Relaxed surfaces of Tb2Ag2Zn15 (R-3m)

Miller indices refer to the conventional cell with roughly a = 9.1 Å, c = 13.2 Å. A slab's termination, or an adsorbate's site, needn't be the most stable one. Unless it was free, the lattice is the bulk crystal's, which may come from another functional.

A (0001) slab (4 Ag, 4 Tb and 30 Zn atoms), relaxed in RPBE with the first 19 atoms held:
38
Lattice="9.1634 0 0 -4.5817 7.9357 0 0 0 22.9879" pbc="T T F"
Zn 3.238 0.29 6.41
Zn 5.925 0.29 6.41
Zn 1.87 2.659 6.41
Zn 7.293 2.659 6.41
Zn 3.214 4.987 6.41
Zn 5.95 4.987 6.41
Tb 0 0 6.63
Tb 0 5.29 6.85
Ag 4.582 2.645 7.837
Zn 0 2.728 8.594
Zn -2.219 6.572 8.594
Zn 2.219 6.572 8.594
Zn 2.291 1.323 8.781
Zn 6.873 1.323 8.781
Zn 4.582 5.29 8.781
Zn -2.219 4.009 8.967
Zn 2.219 4.009 8.967
Zn 0 7.853 8.967
Ag 0 0 9.577
Tb 0 5.29 10.835
Zn -1.337 2.355 11.035
Zn 1.337 2.355 11.035
Zn -3.21 5.6 11.035
Zn 3.21 5.6 11.035
Zn -1.874 7.916 11.035
Zn 1.874 7.916 11.035
Tb 4.582 2.645 11.109
Ag 0 0 12.791
Zn 4.582 0.003 13.112
Zn 2.293 3.966 13.112
Zn 6.87 3.966 13.112
Zn 2.392 1.381 13.335
Zn 6.771 1.381 13.335
Zn 4.582 5.173 13.335
Zn 0 2.649 13.472
Zn -2.288 6.611 13.472
Zn 2.288 6.611 13.472
Ag 0 5.29 13.956

A (0001) slab (4 Ag, 4 Tb and 30 Zn atoms), relaxed in RPBE with the first 19 atoms held:
38
Lattice="9.1634 0 0 -4.5817 7.9357 0 0 0 22.9879" pbc="T T F"
Ag 0 5.29 6.505
Zn 0 2.657 7.068
Zn -2.28 6.607 7.068
Zn 2.28 6.607 7.068
Zn 2.385 1.377 7.153
Zn 6.779 1.377 7.153
Zn 4.582 5.182 7.153
Zn 4.582 0.013 7.363
Zn 2.302 3.962 7.363
Zn 6.862 3.962 7.363
Ag 0 0 7.696
Tb 4.582 2.645 9.366
Zn 2.725 0 9.472
Zn 6.438 0 9.472
Zn -1.363 2.36 9.472
Zn 1.363 2.36 9.472
Zn -3.219 5.575 9.472
Zn 3.219 5.575 9.472
Tb 0 5.29 9.577
Ag 0 0 10.657
Zn -2.236 4 11.523
Zn 2.236 4 11.523
Zn 0 7.872 11.523
Zn 2.31 1.334 11.732
Zn 6.854 1.334 11.732
Zn 4.582 5.269 11.732
Zn 0 2.703 11.933
Zn -2.241 6.584 11.933
Zn 2.241 6.584 11.933
Ag 4.582 2.645 12.678
Tb 0 5.29 13.644
Tb 0 0 13.743
Zn 3.237 0.287 14.094
Zn 5.926 0.287 14.094
Zn 1.867 2.66 14.094
Zn 7.297 2.66 14.094
Zn 3.211 4.989 14.094
Zn 5.952 4.989 14.094

A (0001) slab with C added as an adsorbate (4 Ag, 1 C, 4 Tb and 30 Zn atoms), relaxed in RPBE with the first 19 atoms held:
39
Lattice="9.1634 0 0 -4.5817 7.9357 0 0 0 22.9879" pbc="T T F"
Ag 0 5.29 6.505
Zn 0 2.657 7.068
Zn -2.28 6.607 7.068
Zn 2.28 6.607 7.068
Zn 2.385 1.377 7.153
Zn 6.779 1.377 7.153
Zn 4.582 5.182 7.153
Zn 4.582 0.013 7.363
Zn 2.302 3.962 7.363
Zn 6.862 3.962 7.363
Ag 0 0 7.696
Tb 4.582 2.645 9.366
Zn 2.725 0 9.472
Zn 6.438 0 9.472
Zn -1.363 2.36 9.472
Zn 1.363 2.36 9.472
Zn -3.219 5.575 9.472
Zn 3.219 5.575 9.472
Tb 0 5.29 9.577
Ag 0 0.034 10.66
Zn 0 7.849 11.441
Zn -2.268 4.02 11.496
Zn 2.268 4.02 11.496
Zn 2.382 1.342 11.742
Zn 6.781 1.342 11.742
Zn 4.582 5.313 11.71
Zn 0 2.721 11.822
Zn -2.23 6.593 11.985
Zn 2.23 6.593 11.985
Ag 4.582 2.677 12.881
Tb 0 5.101 13.722
Tb 0 0.236 13.772
C 0 2.665 13.968
Zn 3.275 0.205 14.097
Zn 5.888 0.205 14.097
Zn 2.032 2.674 14.138
Zn 7.132 2.674 14.138
Zn 3.236 5.074 14.087
Zn 5.927 5.074 14.087
